Relaxed surfaces of TlInS (P31m)

Miller indices refer to the conventional cell with roughly a = 7.1 Å, c = 6.2 Å. A slab's termination, or an adsorbate's site, needn't be the most stable one. Unless it was free, the lattice is the bulk crystal's, which may come from another functional.

A (3-1-22) slab (18 In, 18 S and 18 Tl atoms), relaxed in r2SCAN+rVV10 with the first 21 atoms held:
54
Lattice="9.1036 0 0 1.0952 14.8642 0 0 0 25.0285" pbc="T T F"
S 2.59 7.592 10.352
Tl 8.487 7.68 10.653
In 5.157 8.181 10.788
Tl 1.786 10.626 11.079
In 7.445 10.814 11.324
S 4.667 10.852 11.374
S 7.689 13.463 11.548
Tl 4.483 13.731 11.711
S 9.144 1.534 12.146
In 1.153 13.73 12.229
Tl 5.937 1.622 12.447
In 2.607 2.122 12.581
Tl 8.34 4.568 12.873
In 4.895 4.756 13.118
S 2.117 4.794 13.167
S 5.139 7.405 13.342
Tl 1.933 7.673 13.505
S 7.689 10.34 13.94
In 7.707 7.672 14.023
Tl 4.483 10.428 14.241
In 1.153 10.928 14.375
In 9.383 5.625 7.374
Tl 5.615 7.934 7.749
In 2.164 8.207 7.687
S 8.388 8.096 7.91
Tl 8.234 10.925 8.136
S 2.242 10.789 8.207
In 4.842 11.06 8.536
S 4.763 13.648 8.802
In 7.396 14.278 8.814
Tl 1.837 13.645 8.898
Tl 3.15 1.822 9.386
In 8.738 2.124 9.403
S 6.011 2.036 9.768
Tl 5.746 4.846 9.874
S 8.942 4.79 10.074
In 2.495 4.948 10.416
Tl 6.913 13.37 14.385
In 3.526 13.433 14.946
S 9.8 13.598 14.868
S 2.662 1.27 15.095
Tl 8.708 1.634 15.051
S 5.175 4.262 15.671
In 5.215 1.532 15.889
Tl 2.154 4.174 16.069
Tl 4.284 7.27 16.23
In 7.652 4.983 16.252
S 7.058 7.652 16.713
In 0.685 7.58 16.873
Tl 7.072 10.576 16.9
S 0.966 10.182 16.958
S 3.697 12.862 17.443
In 3.638 10.313 17.595
Tl 10.032 13.101 17.837

A (4-2-21) slab (21 In, 21 S and 21 Tl atoms), relaxed in r2SCAN+rVV10 with the first 21 atoms held:
63
Lattice="11.8012 0 0 5.9006 12.5466 0 0 0 25.7534" pbc="T T F"
S 9.834 8.528 10.998
S 13.768 8.528 10.998
S 5.901 9.214 11.191
In 4.136 7.119 11.659
In 7.665 7.119 11.659
In 11.801 7.024 11.996
Tl 2.08 4.375 12.118
Tl 9.721 4.375 12.118
Tl 5.901 4.322 12.307
S 3.934 1.792 12.637
S 7.867 1.792 12.637
S 11.801 2.478 12.831
In 1.765 0.383 13.298
In 10.036 0.383 13.298
In 5.901 0.288 13.635
Tl 9.721 10.186 13.757
Tl 13.881 10.186 13.757
Tl 5.901 10.133 13.947
S 3.934 7.603 14.277
S 7.867 7.603 14.277
S 11.801 8.289 14.47
Tl 9.798 12.261 7.138
Tl 13.804 12.261 7.138
Tl 5.901 12.251 7.357
S 7.853 10.203 7.849
S 15.75 10.203 7.849
S 11.801 10.381 7.974
In 9.902 8.373 8.178
In 13.701 8.373 8.178
In 5.901 8.451 8.472
Tl 3.916 5.453 8.852
Tl 7.885 5.453 8.852
Tl 11.801 5.33 9.084
S 1.927 3.084 9.448
S 9.875 3.084 9.448
S 5.901 3.447 9.624
In 4.017 1.545 9.902
In 7.784 1.545 9.902
In 11.801 1.451 10.165
Tl 8.11 11.17 10.525
Tl 15.492 11.17 10.525
Tl 11.801 11.357 10.536
In 10.05 6.139 14.922
In 13.552 6.139 14.922
Tl 3.737 3.322 15.336
Tl 8.064 3.322 15.336
In 5.901 6.049 15.279
Tl 11.801 3.351 15.598
S 1.966 0.863 15.956
S 9.835 0.863 15.956
S 5.901 1.571 16.061
In 10.045 12.072 16.559
In 13.557 12.072 16.559
Tl 8.014 8.97 16.968
Tl 15.589 8.97 16.968
In 5.901 11.888 16.977
Tl 11.801 8.873 17.393
S 9.827 6.56 17.545
S 13.775 6.56 17.545
S 5.901 7.215 17.793
In 4.135 5.099 18.173
In 7.666 5.099 18.173
In 11.801 4.926 18.523

A (3-1-21) slab (15 In, 15 S and 15 Tl atoms), relaxed in r2SCAN+rVV10 with the first 15 atoms held:
45
Lattice="9.1036 0 0 -3.6449 12.7451 0 0 0 24.3989" pbc="T T F"
S 3.964 7.608 10.687
In 1.397 8.325 10.833
Tl -1.933 7.815 10.923
S 6.514 4.694 11.384
Tl 0.617 5.006 11.419
In 3.947 5.224 11.889
Tl 3.313 1.925 12.157
In 6.758 2.199 12.3
S 0.433 2.254 12.329
S -1.135 11.613 12.779
In 5.401 12.33 12.925
Tl 2.071 11.82 13.015
S 1.414 8.7 13.476
Tl 4.621 9.012 13.511
In -1.153 9.23 13.981
Tl -1.868 9.703 7.127
S 4.303 9.776 7.456
In 1.896 10.698 7.567
Tl 0.83 7.015 7.925
In 4.274 7.164 7.96
S 6.991 7.019 8.277
In 7.007 4.325 8.602
S 0.644 4.198 8.716
Tl 3.52 4.038 8.911
Tl 6.031 1.008 9.208
In 0.339 1.568 9.544
S 2.967 1.074 9.575
Tl 4.94 10.542 10.104
In -0.784 11.196 10.057
S 1.914 10.916 10.419
Tl 7.412 5.796 14.029
S 4.573 6.274 14.333
In 1.74 6.161 14.547
S 6.576 2.829 14.827
Tl 0.526 2.989 15.172
In 4.071 3.623 15.198
Tl 2.962 0.168 15.44
S 5.374 12.477 15.627
In 6.47 0.46 16.199
Tl 2.211 9.817 16.17
In 5.772 10.014 16.396
S -0.69 10.262 16.565
S 1.715 7.154 16.995
In -0.848 7.522 16.958
Tl 4.638 6.82 17.244

A (10-13) slab (18 In, 18 S and 18 Tl atoms), relaxed in r2SCAN+rVV10 with the first 24 atoms held:
54
Lattice="6.8134 0 0 3.4067 18.7031 0 0 0 27.9287" pbc="T T F"
S 6.813 10.617 11.488
In 4.426 6.705 11.579
Tl 5.612 17.066 11.766
In 1.019 4.461 12.345
Tl 9.216 15.097 12.438
S 6.813 6.894 12.758
S 3.407 8.985 12.798
In 4.776 2.791 12.914
Tl 5.612 13.128 13.109
S 3.407 5.032 13.393
In 1.019 1.121 13.484
Tl 2.206 11.481 13.671
In 7.832 17.58 14.249
Tl 5.809 9.512 14.343
S 3.407 1.309 14.662
S 6.813 3.401 14.702
In 4.776 15.909 14.819
Tl 2.206 7.544 15.014
S 3.407 18.151 15.297
In 7.832 14.239 15.389
Tl 5.612 5.897 15.576
Tl 2.402 3.928 16.248
In 4.426 11.995 16.154
S 6.813 16.519 16.607
In 8.636 18.564 7.441
In 4.853 17.562 7.81
In 7.794 15.435 8.571
S 6.82 1.346 9.08
In 4.75 13.778 9.2
S 6.865 18.226 9.507
In 7.944 12.307 9.725
S 3.406 16.123 9.691
Tl 5.589 3.718 9.969
Tl 2.396 2.11 10.311
In 4.39 10.102 10.367
In 8.226 8.341 10.79
S 6.806 14.617 11.062
Tl 9.196 18.556 11.215
S 3.406 12.581 11.32
Tl 5.509 1.867 16.721
In 8.238 10.239 16.781
S 3.413 14.51 16.817
Tl 2.141 0.372 17.187
In 4.404 8.638 17.281
S 6.836 12.574 17.316
In 7.832 6.388 18.028
Tl 9.32 17.033 17.957
S 6.779 8.817 18.563
S 3.431 11.014 18.654
Tl 5.611 14.885 18.713
S 3.344 6.956 18.909
Tl 8.95 13.44 19.26
Tl 6.017 11.252 19.908
Tl 2.282 8.978 20.547

A (10-13) slab (27 In, 27 S and 27 Tl atoms), relaxed in r2SCAN+rVV10 with the first 27 atoms held:
81
Lattice="6.8134 0 0 3.4067 18.7031 0 0 0 33.643" pbc="T T F"
In 7.832 17.58 14.249
Tl 5.809 9.512 14.343
S 3.407 1.309 14.662
S 6.813 3.401 14.702
In 4.776 15.909 14.819
Tl 2.206 7.544 15.014
S 3.407 18.151 15.297
In 7.832 14.239 15.389
Tl 5.612 5.897 15.576
Tl 2.402 3.928 16.248
In 4.426 11.995 16.154
S 3.407 14.427 16.567
S 6.813 16.519 16.607
In 8.182 10.325 16.724
Tl 5.612 1.959 16.919
S 6.813 12.566 17.202
In 4.426 8.654 17.294
Tl 2.206 0.312 17.481
In 7.832 6.41 18.059
Tl 9.216 17.046 18.152
S 6.813 8.843 18.472
S 3.407 10.934 18.512
In 4.776 4.74 18.629
Tl 5.612 15.077 18.824
S 3.407 6.981 19.107
In 1.019 3.07 19.198
Tl 9.019 13.43 19.386
In 5.032 0.551 7.156
In 4.364 17.733 7.926
In 7.884 15.495 8.624
S 6.788 18.044 9.048
S 6.736 1.468 9.176
In 4.782 13.996 9.17
In 7.784 12.249 9.692
Tl 5.627 3.891 10.041
S 3.389 16.264 10.023
Tl 2.331 1.94 10.471
In 4.416 10.015 10.481
In 8.133 8.371 11.042
S 3.405 12.49 11.047
S 6.833 14.561 11.091
Tl 5.528 0.001 11.206
In 4.349 6.782 11.597
Tl 5.652 17.093 11.708
S 6.773 10.64 11.783
In 1.038 4.608 12.346
Tl 9.295 15.028 12.479
In 4.729 2.876 12.957
S 6.744 6.912 13.035
S 3.352 9.015 12.974
Tl 5.533 13.047 13.105
In 1.026 1.123 13.437
S 3.334 5.05 13.645
Tl 2.131 11.56 13.573
Tl 5.9 11.52 19.912
In 4.407 0.793 20.064
S 3.406 3.243 20.534
S 6.855 5.325 20.583
In 4.821 17.903 20.633
Tl 2.224 9.564 20.68
Tl 5.62 7.93 21.113
S 6.789 1.434 21.245
In 7.798 16.277 21.154
Tl 2.58 5.984 21.821
In 4.39 13.881 21.921
In 8.226 12.277 22.477
S 3.393 16.443 22.458
Tl 5.52 3.864 22.59
S 6.781 18.545 22.631
In 4.437 10.614 22.923
Tl 2.124 2.45 23.046
S 6.808 14.572 23.054
In 7.845 8.35 23.658
Tl 5.968 0.278 23.813
S 6.804 10.837 24.202
S 3.397 13.008 24.355
Tl 5.519 16.796 24.523
S 3.369 8.953 24.552
Tl 8.933 15.46 24.965
Tl 6.005 13.203 25.633
Tl 2.288 10.916 26.216
